Relaxed structures from a DFT study of the aqueous oxidation of the Ge-Ge bond of Ge(SiH3)2(OH)-GeH3 (a cluster model of SiGe) by HO2⁻; 3 further explicit waters

They can include metastable forms and fragments. Learned potentials proposed many of the starting structures.

The reactants' complex (2 Ge, 17 H, 6 O and 2 Si atoms, charge -1, singlet), relaxed in B3LYP-D4 in a continuum of water:
27
pbc="F F F"
O 0.53 -0.126 0.845
Ge -0.781 0.812 0.055
Si -2.576 1.101 1.632
Si 0.077 2.956 -0.618
Ge -1.591 -0.45 -1.889
O 2.82 0.196 -0.186
O 2.551 0.011 -1.596
O 0.451 -0.135 3.463
O 2.116 -2.656 -1.7
O 0.363 -2.664 0.35
H 1.878 0.092 0.244
H -2.174 1.978 2.765
H -3.754 1.722 0.967
H -2.998 -0.213 2.19
H -1.036 3.844 -1.053
H 1.041 2.84 -1.744
H 0.773 3.613 0.522
H -0.451 -0.728 -2.892
H -2.175 -1.814 -1.453
H -2.704 0.32 -2.636
H 2.448 -0.976 -1.672
H 0.502 0.79 3.741
H 0.487 -0.102 2.453
H 2.882 -3.185 -1.429
H 1.466 -2.734 -0.949
H -0.535 -2.828 0.027
H 0.389 -1.665 0.562

The products' complex (2 Ge, 17 H, 6 O and 2 Si atoms, charge -1, singlet), relaxed in B3LYP-D4 in a continuum of water:
27
pbc="F F F"
O -1.266 -1.17 -0.353
Ge -0.343 0.257 -0.789
Si 1.006 -0.172 -2.743
Si -1.751 2.216 -0.764
Ge 2.114 1.821 0.768
O 0.87 0.503 0.606
O -2.78 -0.944 1.728
O 0.054 -3.39 -0.34
O 2.019 -2.003 1.095
O -0.596 0.279 2.981
H -2.211 -1.022 0.881
H 1.969 -1.267 -2.455
H 1.764 1.037 -3.159
H 0.13 -0.589 -3.87
H -2.292 2.423 0.605
H -1.002 3.434 -1.172
H -2.888 2.026 -1.704
H 2.857 1.493 2.07
H 1.369 3.165 0.843
H 3.033 1.757 -0.464
H -3.483 -0.318 1.504
H -0.482 -2.52 -0.386
H 0.326 -3.571 -1.252
H 1.395 -2.577 0.595
H 1.646 -1.102 0.964
H -1.421 -0.13 2.634
H -0.036 0.366 2.176

An intermediate (2 Ge, 17 H, 6 O and 2 Si atoms, charge -1, singlet), relaxed in B3LYP-D4 in a continuum of water:
27
pbc="F F F"
O -0.415 -1.442 2.103
Ge -0.347 -0.118 0.606
Si -0.498 -1.816 -1.081
Si -2.235 1.144 1.36
Ge 1.897 0.572 1.277
O -0.204 1.292 -1.112
O -0.218 2.679 -0.676
O 2.027 0.795 -2.49
O 1.712 -3.07 2.086
O -2.292 1.266 -2.788
H -1.247 -1.94 2.091
H -0.742 -1.306 -2.455
H -1.602 -2.753 -0.733
H 0.767 -2.599 -1.098
H -3.176 0.232 2.069
H -2.982 1.806 0.261
H -1.818 2.185 2.338
H 2.235 2.005 0.803
H 2.071 0.533 2.811
H 2.954 -0.372 0.659
H 0.682 2.808 -0.325
H 1.204 1.003 -1.962
H 2.654 0.451 -1.837
H 0.908 -2.476 2.089
H 2.341 -2.616 1.507
H -1.514 1.256 -2.161
H -2.162 0.482 -3.341
